Relaxed crystal structures

K2NaAlF6 (Fm-3m), relaxed in PBE:
{"group": "Fm-3m", "cell": {"a": 8.266}, "sites": [["K", "8c", 0.25, 0.25, 0.25], ["Na", "4a", 0, 0, 0], ["Al", "4b", 0.5, 0.5, 0.5], ["F", "24e", 0.2776, 0, 0]]}

Cs2NaYF6 (Fm-3m), relaxed in PBE:
{"group": "Fm-3m", "cell": {"a": 9.204}, "sites": [["Cs", "8c", 0.25, 0.25, 0.25], ["Na", "4a", 0, 0, 0], ["Y", "4b", 0.5, 0.5, 0.5], ["F", "24e", 0.2619, 0, 0]]}

Cs2NaBiF6 (Fm-3m), relaxed in PBE:
{"group": "Fm-3m", "cell": {"a": 9.354}, "sites": [["Cs", "8c", 0.25, 0.25, 0.25], ["Na", "4a", 0, 0, 0], ["Bi", "4b", 0.5, 0.5, 0.5], ["F", "24e", 0.2552, 0, 0]]}

K2NaAlH6 (Fm-3m), relaxed in PBE:
{"group": "Fm-3m", "cell": {"a": 8.127}, "sites": [["K", "8c", 0.25, 0.25, 0.25], ["Na", "4a", 0, 0, 0], ["Al", "4b", 0.5, 0.5, 0.5], ["H", "24e", 0.2813, 0, 0]]}

Ar2NaSbF6 (Fm-3m), relaxed in PBE:
{"group": "Fm-3m", "cell": {"a": 9.09}, "sites": [["Ar", "8c", 0.25, 0.25, 0.25], ["Na", "4a", 0, 0, 0], ["Sb", "4b", 0.5, 0.5, 0.5], ["F", "24e", 0.288, 0, 0]]}

Cs2NaLaF6 (Fm-3m), relaxed in PBE:
{"group": "Fm-3m", "cell": {"a": 9.432}, "sites": [["Cs", "8c", 0.25, 0.25, 0.25], ["Na", "4a", 0, 0, 0], ["La", "4b", 0.5, 0.5, 0.5], ["F", "24e", 0.2528, 0, 0]]}

Cs2NaLaH6 (Fm-3m), relaxed in PBE:
{"group": "Fm-3m", "cell": {"a": 9.574}, "sites": [["Cs", "8c", 0.25, 0.25, 0.25], ["Na", "4a", 0, 0, 0], ["La", "4b", 0.5, 0.5, 0.5], ["H", "24e", 0.2538, 0, 0]]}

Cs2NaLuH6 (Fm-3m), relaxed in PBE:
{"group": "Fm-3m", "cell": {"a": 9.21}, "sites": [["Cs", "8c", 0.25, 0.25, 0.25], ["Na", "4a", 0, 0, 0], ["Lu", "4b", 0.5, 0.5, 0.5], ["H", "24e", 0.2687, 0, 0]]}

NaTl2YF6 (Fm-3m), relaxed in PBE:
{"group": "Fm-3m", "cell": {"a": 8.991}, "sites": [["Tl", "8c", 0.25, 0.25, 0.25], ["Na", "4a", 0, 0, 0], ["Y", "4b", 0.5, 0.5, 0.5], ["F", "24e", 0.2576, 0, 0]]}

Rb2NaBiF6 (Fm-3m), relaxed in PBE:
{"group": "Fm-3m", "cell": {"a": 9.183}, "sites": [["Rb", "8c", 0.25, 0.25, 0.25], ["Na", "4a", 0, 0, 0], ["Bi", "4b", 0.5, 0.5, 0.5], ["F", "24e", 0.2524, 0, 0]]}

Cs2NaIrH6 (Fm-3m), relaxed in PBE:
{"group": "Fm-3m", "cell": {"a": 8.74}, "sites": [["Cs", "8c", 0.25, 0.25, 0.25], ["Na", "4a", 0, 0, 0], ["Ir", "4b", 0.5, 0.5, 0.5], ["H", "24e", 0.3048, 0, 0]]}

Cs2NaAlF6 (Fm-3m), relaxed in PBE:
{"group": "Fm-3m", "cell": {"a": 8.757}, "sites": [["Cs", "8c", 0.25, 0.25, 0.25], ["Na", "4a", 0, 0, 0], ["Al", "4b", 0.5, 0.5, 0.5], ["F", "24e", 0.2874, 0, 0]]}
